Relaxed crystal structures

Sr6TiSi5O18 (C2), relaxed in r2SCAN+rVV10:
{"group": "C2", "cell": {"a": 12.31, "b": 7.192, "c": 10.945, "beta": 111.47}, "sites": [["Sr", "4c", 0.0888, 0.2444, 0.2526], ["Sr", "4c", 0.913, 0.7523, 0.2541], ["Sr", "4c", 0.2476, 0.2416, 0.7475], ["Ti", "2a", 0, 0.8331, 0], ["Si", "4c", 0.1267, 0.4462, 0.9962], ["Si", "4c", 0.8759, 0.5366, 0.5037], ["Si", "2b", 0, 0.1629, 0.5], ["O", "2a", 0, 0.3667, 0], ["O", "4c", 0.1267, 0.3931, 0.8544], ["O", "4c", 0.2226, 0.3905, 0.135], ["O", "4c", 0.1188, 0.6773, 0.9983], ["O", "4c", 0.0522, 0.9402, 0.1548], ["O", "2b", 0, 0.6258, 0.5], ["O", "4c", 0.8726, 0.5865, 0.6445], ["O", "4c", 0.7782, 0.5891, 0.3662], ["O", "4c", 0.8937, 0.3061, 0.5027], ["O", "4c", 0.9507, 0.0599, 0.362]]}

SrSiO3 (Cmcm), relaxed in r2SCAN+rVV10:
{"group": "Cmcm", "cell": {"a": 12.304, "b": 7.088, "c": 10.128}, "sites": [["Sr", "4a", 0, 0, 0], ["Sr", "8e", 0.3282, 0, 0], ["Si", "4c", 0, 0.5864, 0.25], ["Si", "8g", 0.1253, 0.2093, 0.25], ["O", "4c", 0, 0.1193, 0.25], ["O", "8g", 0.1078, 0.4427, 0.25], ["O", "8f", 0, 0.6877, 0.1093], ["O", "16h", 0.1765, 0.1575, 0.1104]]}

Sr3GeSi2O9 (C2/c), relaxed in r2SCAN+rVV10:
{"group": "C2/c", "cell": {"a": 12.322, "b": 7.162, "c": 10.994, "beta": 111.38}, "sites": [["Sr", "8f", 0.0886, 0.2484, 0.5], ["Sr", "4c", 0.25, 0.25, 0], ["Si", "8f", 0.1256, 0.4562, 0.2464], ["Ge", "4e", 0, 0.8408, 0.25], ["O", "4e", 0, 0.3727, 0.25], ["O", "8f", 0.1272, 0.4046, 0.1056], ["O", "8f", 0.2218, 0.4002, 0.3839], ["O", "8f", 0.1153, 0.6885, 0.2484], ["O", "8f", 0.0523, 0.9387, 0.4015]]}

SrSiO3 (P212121), relaxed in r2SCAN+rVV10:
{"group": "P2_12_12_1", "cell": {"a": 4.392, "b": 5.34, "c": 11.916}, "sites": [["Sr", "4a", 0.2204, 0.8203, 0.3613], ["Si", "4a", 0.6691, 0.3098, 0.4237], ["O", "4a", 0.2992, 0.2837, 0.4513], ["O", "4a", 0.7344, 0.6032, 0.4109], ["O", "4a", 0.7473, 0.1223, 0.3236]]}

SrSiO3 (C2/c), relaxed in r2SCAN+rVV10:
{"group": "C2/c", "cell": {"a": 7.096, "b": 12.31, "c": 20.22, "beta": 90.5}, "sites": [["Sr", "4a", 0, 0, 0], ["Sr", "8f", 0.0094, 0.3358, 0.0004], ["Sr", "4e", 0, 0.6692, 0.25], ["Sr", "4e", 0, 0.3408, 0.25], ["Sr", "4e", 0, 0.9957, 0.25], ["Si", "8f", 0.0847, 0.1684, 0.1269], ["Si", "8f", 0.7075, 0.2933, 0.1232], ["Si", "8f", 0.7087, 0.0428, 0.125], ["O", "8f", 0.6181, 0.1678, 0.1241], ["O", "8f", 0.9409, 0.2758, 0.125], ["O", "8f", 0.9419, 0.0606, 0.1258], ["O", "8f", 0.1845, 0.1693, 0.1978], ["O", "8f", 0.1895, 0.1677, 0.0576], ["O", "8f", 0.6543, 0.3458, 0.1925], ["O", "8f", 0.6574, 0.3426, 0.0523], ["O", "8f", 0.6566, 0.9919, 0.1948], ["O", "8f", 0.6586, 0.9904, 0.0551]]}
